Relaxed structures from a DFT study of Al at the coincidence interface of Cu(111) with Ta-terminated rock-salt TaN(111)

They can include metastable forms and reference structures, such as a clean host or a free molecule. Learned potentials proposed many of the starting structures, and made any amorphous part.

A slab (AlCu90N27Ta36), relaxed in r2SCAN with the first 31 atoms held:
154
Lattice="8.849 2.1896 0 -6.3207 6.5687 0 0 0 35.55" pbc="T T F"
N 3.069 7.155 13.028
N 7.215 2.768 13.059
N 2.068 4.055 13.083
N 5.17 4.877 13.058
N -0.067 6.263 13.091
N 1.239 1.227 13.166
N 4.241 1.917 13.184
N -0.879 3.367 13.219
N -2.952 5.534 13.167
Ta 1.726 5.855 14.301
Ta -3.363 7.284 14.332
Ta 0.859 2.966 14.448
Ta 3.802 3.659 14.387
Ta -1.238 5.134 14.439
Ta 4.595 6.515 14.43
Ta -0.328 8.025 14.405
Ta 2.549 8.716 14.428
Ta 6.714 4.328 14.551
Cu 2.815 2.217 16.544
Cu 1.881 4.418 16.527
Cu 0.386 6.465 16.525
Cu 2.893 6.743 16.546
Cu 5.226 2.514 16.648
Cu 4.375 4.782 16.629
Cu -4.516 6.466 16.57
Cu -1.986 6.762 16.557
Cu 0.352 1.827 16.685
Cu 7.64 2.165 16.657
Cu -0.539 4.129 16.67
Cu -2.955 4.54 16.66
Cu -2.065 2.259 17.023
Ta -1.975 2.305 6.519
Ta 0.161 0.091 6.569
Ta 3.093 0.853 6.599
Ta 5.981 1.53 6.603
Ta 0.987 3.02 6.598
Ta 3.882 3.718 6.605
Ta -4.102 4.517 6.569
Ta -1.145 5.232 6.599
Ta 1.822 5.955 6.773
N -0.333 1.806 7.839
N 5.63 3.292 7.779
N -2.411 3.965 7.847
N 0.336 4.528 7.948
N 3.698 5.434 7.872
N -4.491 6.203 7.865
N 1.374 7.848 7.861
N 2.627 2.465 7.967
N -1.631 6.894 7.968
Ta 2.205 4.314 8.974
Ta 0.201 6.404 8.978
Ta 3.043 7.13 9.132
Ta 1.234 1.211 9.247
Ta 4.442 2.147 9.249
Ta 7.234 2.854 9.249
Ta -0.885 3.349 9.288
Ta 5.263 4.904 9.25
Ta -2.939 5.56 9.258
N 3.082 0.85 10.248
N 1.026 3.058 10.324
N -1.097 5.264 10.322
N 3.733 3.794 10.463
N 1.741 5.875 10.494
N -0.267 7.944 10.477
N 4.601 6.542 10.606
N 2.52 8.706 10.615
N 6.735 4.345 10.802
Ta 5.39 3.071 11.747
Ta -4.461 6.225 11.73
Ta -0.267 1.831 11.766
Ta 2.562 2.366 11.755
Ta -2.375 4.015 11.763
Ta 0.362 4.545 11.763
Ta -1.742 6.815 11.755
Ta 3.385 5.316 11.922
Ta 1.241 7.537 11.934
Cu 1.717 5.875 18.647
Cu 1.74 1.47 18.728
Cu 4.214 1.507 18.718
Cu 3.03 3.707 18.652
Cu -0.814 5.835 18.661
Cu -3.315 5.913 18.728
Cu 4.268 5.976 18.725
Cu 0.357 8.035 18.739
Cu 2.94 8.101 18.665
Cu 0.534 3.621 18.752
Cu -0.81 1.452 18.88
Cu -2.034 3.729 18.881
Cu 5.469 3.711 18.862
Cu 2.981 5.147 20.747
Cu 0.479 0.759 20.834
Cu 2.986 0.769 20.818
Cu 4.227 2.946 20.826
Cu 1.742 2.95 20.802
Cu 0.455 5.148 20.76
Cu -4.605 5.167 20.79
Cu -2.072 5.175 20.839
Cu -0.826 7.323 20.797
Cu 1.717 7.336 20.754
Cu 6.764 2.941 20.859
Cu -0.789 2.96 20.862
Cu 5.5 5.164 20.855
Cu 1.714 4.413 22.844
Cu 0.454 6.604 22.845
Cu 2.981 6.596 22.837
Cu -2.076 2.221 22.902
Cu 0.461 2.218 22.892
Cu 2.978 2.216 22.89
Cu 5.5 2.217 22.886
Cu 8.045 2.213 22.874
Cu -3.339 4.418 22.886
Cu -0.807 4.421 22.885
Cu 4.234 4.409 22.873
Cu -4.596 6.596 22.887
Cu -2.074 6.609 22.894
Cu 0.453 3.681 24.94
Cu 2.971 3.681 24.935
Cu 5.5 3.683 24.948
Cu -0.807 5.878 24.942
Cu 1.713 5.871 24.912
Cu 4.242 5.87 24.927
Cu 0.449 8.063 24.933
Cu 2.982 8.055 24.929
Cu -0.812 1.488 24.951
Cu 1.716 1.487 24.955
Cu 4.242 1.495 24.959
Cu -2.075 3.686 24.952
Cu -3.335 5.872 24.952
Cu 0.448 0.751 27.003
Cu 2.976 0.753 27.012
Cu -0.814 2.947 27.004
Cu 1.712 2.946 27.005
Cu 6.765 2.946 27.003
Cu 4.233 2.953 27.004
Cu -4.612 5.132 26.995
Cu -2.076 5.141 27.009
Cu 0.452 5.138 26.994
Cu 2.973 5.143 26.985
Cu 5.503 5.14 27
Cu -0.81 7.329 27.004
Cu 1.716 7.323 26.985
Cu -2.079 2.213 29.041
Cu 0.446 2.214 29.043
Cu 2.975 2.213 29.045
Cu 5.5 2.216 29.04
Cu -0.817 4.402 29.042
Cu -2.078 6.596 29.046
Cu 8.027 2.215 29.053
Cu -3.34 4.406 29.057
Cu 1.711 4.4 29.052
Cu 4.244 4.403 29.054
Cu -4.609 6.597 29.061
Cu 0.444 6.591 29.053
Al 2.975 6.593 29.181

A slab (AlCu90N27Ta36), relaxed in r2SCAN with the first 31 atoms held:
154
Lattice="8.849 2.1896 0 -6.3207 6.5687 0 0 0 35.55" pbc="T T F"
N 3.069 7.155 13.028
N 7.215 2.768 13.059
N 2.068 4.055 13.083
N 5.17 4.877 13.058
N -0.067 6.263 13.091
N 1.239 1.227 13.166
N 4.241 1.917 13.184
N -0.879 3.367 13.219
N -2.952 5.534 13.167
Ta 1.726 5.855 14.301
Ta -3.363 7.284 14.332
Ta 0.859 2.966 14.448
Ta 3.802 3.659 14.387
Ta -1.238 5.134 14.439
Ta 4.595 6.515 14.43
Ta -0.328 8.025 14.405
Ta 2.549 8.716 14.428
Ta 6.714 4.328 14.551
Cu 2.815 2.217 16.544
Cu 1.881 4.418 16.527
Cu 0.386 6.465 16.525
Cu 2.893 6.743 16.546
Cu 5.226 2.514 16.648
Cu 4.375 4.782 16.629
Cu -4.516 6.466 16.57
Cu -1.986 6.762 16.557
Cu 0.352 1.827 16.685
Cu 7.64 2.165 16.657
Cu -0.539 4.129 16.67
Cu -2.955 4.54 16.66
Cu -2.065 2.259 17.023
Al 2.917 7.011 4.566
Ta 0.169 0.172 6.503
Ta -1.941 2.338 6.489
Ta -4.023 4.521 6.506
Ta 3.141 0.898 6.571
Ta 6.011 1.579 6.578
Ta 1.009 3.051 6.608
Ta 3.931 3.747 6.582
Ta -1.111 5.254 6.608
Ta 1.833 5.964 6.763
N -0.309 1.838 7.841
N 5.655 3.316 7.758
N -2.377 3.989 7.843
N 3.679 5.519 7.824
N -4.477 6.218 7.814
N 1.457 7.824 7.803
N 2.645 2.475 7.969
N 0.366 4.558 7.984
N -1.619 6.909 7.97
Ta 2.253 4.319 8.997
Ta 0.211 6.454 9.006
Ta 1.248 1.183 9.239
Ta 4.463 2.162 9.248
Ta 7.249 2.813 9.232
Ta 5.231 4.921 9.232
Ta -2.963 5.573 9.248
Ta 3.087 7.178 9.173
Ta -0.88 3.358 9.292
N 3.097 0.863 10.244
N 1.031 3.053 10.304
N -1.102 5.273 10.305
N 3.74 3.799 10.488
N 1.747 5.878 10.512
N -0.265 7.948 10.506
N 4.618 6.53 10.644
N 2.507 8.724 10.658
N 6.731 4.338 10.76
Ta 5.397 3.075 11.748
Ta -4.463 6.224 11.726
Ta -0.27 1.846 11.768
Ta 2.55 2.364 11.752
Ta -2.361 4.01 11.763
Ta 0.361 4.542 11.754
Ta -1.744 6.804 11.755
Ta 3.379 5.321 11.938
Ta 1.245 7.532 11.95
Cu 1.718 5.871 18.647
Cu 1.741 1.466 18.728
Cu 4.215 1.503 18.72
Cu 0.536 3.616 18.749
Cu 3.032 3.703 18.652
Cu -0.812 5.831 18.662
Cu -3.314 5.909 18.73
Cu 4.27 5.971 18.726
Cu 0.36 8.029 18.741
Cu 2.941 8.096 18.666
Cu -0.809 1.448 18.878
Cu -2.032 3.725 18.881
Cu 5.471 3.706 18.863
Cu 2.983 5.141 20.749
Cu 0.477 0.75 20.832
Cu 2.984 0.762 20.82
Cu 1.743 2.944 20.801
Cu 4.229 2.94 20.828
Cu 0.455 5.139 20.759
Cu -4.608 5.158 20.792
Cu -2.075 5.168 20.839
Cu -0.826 7.314 20.799
Cu 1.718 7.325 20.756
Cu 6.765 2.931 20.857
Cu -0.789 2.951 20.86
Cu 5.5 5.157 20.853
Cu 1.716 4.409 22.844
Cu 0.456 6.592 22.848
Cu 2.98 6.588 22.848
Cu -2.075 2.212 22.897
Cu 0.461 2.212 22.885
Cu 2.977 2.212 22.89
Cu 5.503 2.208 22.887
Cu 8.045 2.201 22.874
Cu -3.345 4.41 22.888
Cu -0.809 4.413 22.878
Cu 4.235 4.404 22.875
Cu -4.601 6.588 22.888
Cu -2.078 6.6 22.894
Cu -0.81 1.475 24.938
Cu 1.713 1.48 24.948
Cu -2.08 3.673 24.939
Cu 0.451 3.676 24.927
Cu 2.973 3.681 24.934
Cu 5.504 3.672 24.942
Cu -0.812 5.864 24.935
Cu 1.716 5.862 24.927
Cu 4.238 5.863 24.943
Cu 0.455 8.044 24.931
Cu 2.98 8.04 24.945
Cu 4.24 1.485 24.951
Cu -3.347 5.859 24.951
Cu 0.45 0.732 26.997
Cu 2.978 0.74 26.998
Cu -0.815 2.932 26.981
Cu 1.712 2.936 26.984
Cu 4.232 2.937 26.991
Cu 6.767 2.93 26.982
Cu -4.63 5.111 27.036
Cu -2.081 5.127 26.987
Cu 0.456 5.129 26.988
Cu 2.974 5.147 27.025
Cu 5.495 5.129 26.995
Cu -0.813 7.318 26.989
Cu 1.73 7.301 27.024
Cu -2.084 2.208 29.032
Cu 0.444 2.196 29.034
Cu 2.979 2.21 29.04
Cu 5.508 2.196 29.035
Cu 8.02 2.224 29.003
Cu -3.318 4.391 29.008
Cu -0.808 4.391 29.032
Cu 1.698 4.371 29.002
Cu 4.252 4.374 29.007
Cu -4.597 6.602 29.014
Cu -2.087 6.582 29.04
Cu 0.426 6.58 29.004

A slab (AlCu90N27Ta36), relaxed in r2SCAN with the first 31 atoms held:
154
Lattice="8.849 2.1896 0 -6.3207 6.5687 0 0 0 35.55" pbc="T T F"
N 3.069 7.155 13.028
N 7.215 2.768 13.059
N 2.068 4.055 13.083
N 5.17 4.877 13.058
N -0.067 6.263 13.091
N 1.239 1.227 13.166
N 4.241 1.917 13.184
N -0.879 3.367 13.219
N -2.952 5.534 13.167
Ta 1.726 5.855 14.301
Ta -3.363 7.284 14.332
Ta 0.859 2.966 14.448
Ta 3.802 3.659 14.387
Ta -1.238 5.134 14.439
Ta 4.595 6.515 14.43
Ta -0.328 8.025 14.405
Ta 2.549 8.716 14.428
Ta 6.714 4.328 14.551
Cu 2.815 2.217 16.544
Cu 1.881 4.418 16.527
Cu 0.386 6.465 16.525
Cu 2.893 6.743 16.546
Cu 5.226 2.514 16.648
Cu 4.375 4.782 16.629
Cu -4.516 6.466 16.57
Cu -1.986 6.762 16.557
Cu 0.352 1.827 16.685
Cu 7.64 2.165 16.657
Cu -0.539 4.129 16.67
Cu -2.955 4.54 16.66
Cu -2.065 2.259 17.023
Ta -1.97 2.311 6.514
Ta 0.164 0.097 6.56
Ta 3.099 0.858 6.596
Ta 5.985 1.536 6.604
Ta 0.991 3.024 6.596
Ta 3.889 3.723 6.606
Ta -4.096 4.519 6.561
Ta -1.14 5.235 6.597
Ta 1.827 5.96 6.769
N -0.329 1.807 7.835
N 5.637 3.297 7.777
N -2.409 3.969 7.843
N 0.341 4.532 7.946
N 3.697 5.446 7.869
N -4.486 6.206 7.854
N 1.385 7.846 7.857
N 2.626 2.467 7.966
N -1.629 6.892 7.967
Ta 2.21 4.317 8.974
Ta 0.205 6.408 8.977
Ta 3.053 7.141 9.144
Ta 1.235 1.204 9.241
Ta 4.443 2.147 9.246
Ta 7.24 2.853 9.246
Ta 5.262 4.909 9.247
Ta -0.883 3.351 9.286
Ta -2.944 5.56 9.254
N 3.084 0.851 10.246
N 1.028 3.056 10.319
N -1.098 5.266 10.318
N 3.734 3.795 10.462
N 1.742 5.876 10.496
N -0.267 7.945 10.476
N 4.606 6.54 10.615
N 2.518 8.71 10.625
N 6.736 4.345 10.798
Ta 5.391 3.071 11.745
Ta -4.46 6.226 11.73
Ta -0.267 1.835 11.767
Ta 2.562 2.368 11.754
Ta -2.372 4.015 11.764
Ta 0.362 4.545 11.761
Ta -1.74 6.815 11.754
Ta 3.384 5.315 11.922
Ta 1.241 7.537 11.934
Cu 1.719 5.879 18.648
Cu 1.742 1.475 18.729
Cu 4.215 1.511 18.72
Cu 3.031 3.711 18.653
Cu -0.812 5.839 18.663
Cu -3.313 5.918 18.728
Cu 4.269 5.981 18.723
Cu 0.359 8.038 18.739
Cu 2.941 8.105 18.663
Cu 0.536 3.625 18.752
Cu -0.809 1.457 18.879
Cu -2.033 3.732 18.88
Cu 5.469 3.715 18.863
Cu 2.986 5.155 20.75
Cu 0.48 0.767 20.832
Cu 2.988 0.777 20.819
Cu 1.745 2.959 20.803
Cu 4.23 2.953 20.83
Cu -4.603 5.175 20.789
Cu -2.071 5.182 20.836
Cu 0.459 5.154 20.76
Cu -0.822 7.329 20.798
Cu 1.722 7.342 20.753
Cu 6.766 2.946 20.856
Cu -0.787 2.966 20.86
Cu 5.502 5.171 20.854
Cu 1.721 4.423 22.849
Cu 0.464 6.61 22.844
Cu 2.987 6.606 22.84
Cu -2.073 2.226 22.897
Cu 0.463 2.228 22.889
Cu 2.98 2.227 22.894
Cu 5.507 2.221 22.887
Cu 8.049 2.22 22.872
Cu -3.337 4.428 22.885
Cu -0.803 4.429 22.88
Cu 4.239 4.417 22.878
Cu -4.596 6.607 22.886
Cu -2.071 6.616 22.892
Cu -0.806 1.495 24.945
Cu -2.071 3.687 24.943
Cu 0.462 3.693 24.937
Cu 2.98 3.695 24.945
Cu 5.508 3.687 24.948
Cu -0.796 5.889 24.934
Cu 1.727 5.884 24.922
Cu 4.245 5.881 24.936
Cu 0.461 8.071 24.934
Cu 2.984 8.067 24.935
Cu 1.716 1.503 24.955
Cu 4.246 1.508 24.957
Cu -3.34 5.887 24.951
Cu 0.455 0.764 27.006
Cu 2.977 0.781 27.018
Cu -0.799 2.95 27.004
Cu 1.719 2.962 27.009
Cu 4.243 2.964 27.011
Cu 6.777 2.962 27.002
Cu -4.613 5.147 27.008
Cu 5.506 5.142 27.006
Al -2.068 5.152 27.028
Cu 0.471 5.153 27
Cu 2.982 5.151 27.001
Cu 1.718 7.34 26.996
Cu -0.801 7.354 27.007
Cu 0.462 2.224 29.05
Cu 5.513 2.241 29.05
Cu 8.039 2.229 29.043
Cu 0.455 6.61 29.049
Cu 2.976 6.606 29.047
Cu -2.07 2.233 29.051
Cu 2.985 2.234 29.059
Cu -3.34 4.418 29.083
Cu -0.8 4.417 29.08
Cu 1.722 4.417 29.051
Cu 4.244 4.422 29.053
Cu -4.601 6.605 29.058
Cu -2.07 6.617 29.085

A slab (AlCu91N27Ta36), relaxed in r2SCAN with the first 31 atoms held:
155
Lattice="8.849 2.1896 0 -6.3207 6.5687 0 0 0 35.55" pbc="T T F"
N 3.069 7.155 13.028
N 7.215 2.768 13.059
N 2.068 4.055 13.083
N 5.17 4.877 13.058
N -0.067 6.263 13.091
N 1.239 1.227 13.166
N 4.241 1.917 13.184
N -0.879 3.367 13.219
N -2.952 5.534 13.167
Ta 1.726 5.855 14.301
Ta -3.363 7.284 14.332
Ta 0.859 2.966 14.448
Ta 3.802 3.659 14.387
Ta -1.238 5.134 14.439
Ta 4.595 6.515 14.43
Ta -0.328 8.025 14.405
Ta 2.549 8.716 14.428
Ta 6.714 4.328 14.551
Cu 2.815 2.217 16.544
Cu 1.881 4.418 16.527
Cu 0.386 6.465 16.525
Cu 2.893 6.743 16.546
Cu 5.226 2.514 16.648
Cu 4.375 4.782 16.629
Cu -4.516 6.466 16.57
Cu -1.986 6.762 16.557
Cu 0.352 1.827 16.685
Cu 7.64 2.165 16.657
Cu -0.539 4.129 16.67
Cu -2.955 4.54 16.66
Cu -2.065 2.259 17.023
Al -0.661 3.558 4.505
Ta 0.17 0.124 6.506
Ta -1.986 2.291 6.472
Ta -4.067 4.523 6.507
Ta 3.13 0.886 6.59
Ta 6.014 1.567 6.613
Ta 1.037 3.052 6.565
Ta 3.922 3.746 6.617
Ta -1.107 5.279 6.564
Ta 1.83 5.96 6.731
N -0.304 1.81 7.803
N 5.646 3.305 7.797
N -2.4 3.99 7.805
N 3.673 5.52 7.836
N -4.485 6.207 7.807
N 1.46 7.816 7.824
N 2.637 2.469 7.973
N 0.371 4.559 7.953
N -1.623 6.9 7.973
Ta 2.238 4.335 8.991
Ta 0.228 6.432 8.994
Ta 1.232 1.179 9.218
Ta 7.275 2.83 9.232
Ta -0.883 3.35 9.242
Ta 5.244 4.948 9.232
Ta -2.967 5.552 9.224
Ta 3.097 7.182 9.198
Ta 4.447 2.149 9.258
N 3.088 0.85 10.233
N 1.025 3.044 10.293
N -1.11 5.263 10.292
N 3.744 3.803 10.475
N 1.748 5.879 10.518
N -0.258 7.949 10.487
N 4.625 6.532 10.665
N 2.511 8.729 10.673
N 6.733 4.344 10.763
Ta 2.553 2.366 11.745
Ta 5.396 3.071 11.745
Ta 0.356 4.539 11.745
Ta -4.456 6.231 11.728
Ta -1.739 6.806 11.746
Ta -0.267 1.853 11.77
Ta -2.354 4.014 11.767
Ta 3.378 5.318 11.935
Ta 1.243 7.532 11.945
Cu 1.718 5.874 18.647
Cu 1.741 1.469 18.728
Cu 4.214 1.506 18.72
Cu 3.031 3.705 18.651
Cu -0.813 5.834 18.662
Cu -3.314 5.912 18.729
Cu 4.268 5.974 18.725
Cu 0.358 8.033 18.739
Cu 2.941 8.099 18.665
Cu 0.535 3.62 18.751
Cu -0.81 1.451 18.879
Cu -2.034 3.728 18.881
Cu 5.47 3.709 18.862
Cu 2.982 5.145 20.748
Cu 0.477 0.756 20.833
Cu 2.985 0.767 20.819
Cu 1.742 2.949 20.801
Cu 4.227 2.945 20.827
Cu 0.455 5.146 20.76
Cu -4.606 5.164 20.79
Cu -2.074 5.173 20.839
Cu -0.826 7.32 20.797
Cu 1.717 7.332 20.755
Cu 6.764 2.937 20.858
Cu -0.789 2.957 20.861
Cu 5.5 5.162 20.854
Cu 1.714 4.412 22.845
Cu 0.455 6.6 22.846
Cu 2.98 6.594 22.84
Cu -2.076 2.219 22.899
Cu 0.46 2.216 22.889
Cu 2.976 2.217 22.89
Cu 5.501 2.215 22.886
Cu 8.044 2.21 22.875
Cu -3.342 4.417 22.887
Cu -0.808 4.419 22.881
Cu 4.234 4.409 22.874
Cu -4.599 6.594 22.887
Cu -2.076 6.607 22.893
Cu -0.813 1.486 24.946
Cu -2.077 3.683 24.946
Cu 0.451 3.681 24.934
Cu 2.972 3.682 24.935
Cu 5.501 3.681 24.945
Cu -0.81 5.874 24.937
Cu 1.714 5.87 24.918
Cu 4.24 5.87 24.932
Cu 0.45 8.058 24.934
Cu 2.98 8.052 24.935
Cu 1.714 1.487 24.951
Cu 4.24 1.493 24.953
Cu -3.34 5.87 24.952
Cu 0.448 0.749 27
Cu 2.975 0.753 27.008
Cu -0.815 2.942 26.996
Cu 1.709 2.943 26.998
Cu 4.235 2.946 27.001
Cu 6.766 2.943 26.996
Cu -4.609 5.131 26.999
Cu -2.077 5.135 27.001
Cu 0.449 5.134 26.99
Cu 2.973 5.134 26.99
Cu 5.502 5.135 26.997
Cu -0.815 7.324 26.999
Cu 1.711 7.321 26.99
Cu -2.082 2.212 29.037
Cu 0.446 2.21 29.039
Cu 2.974 2.212 29.044
Cu 5.503 2.213 29.039
Cu 8.031 2.21 29.037
Cu -3.344 4.402 29.04
Cu -0.815 4.401 29.038
Cu 1.711 4.401 29.035
Cu 4.238 4.402 29.038
Cu -4.61 6.589 29.044
Cu -2.079 6.591 29.044
Cu 0.449 6.59 29.036
Cu 2.975 6.59 29.036
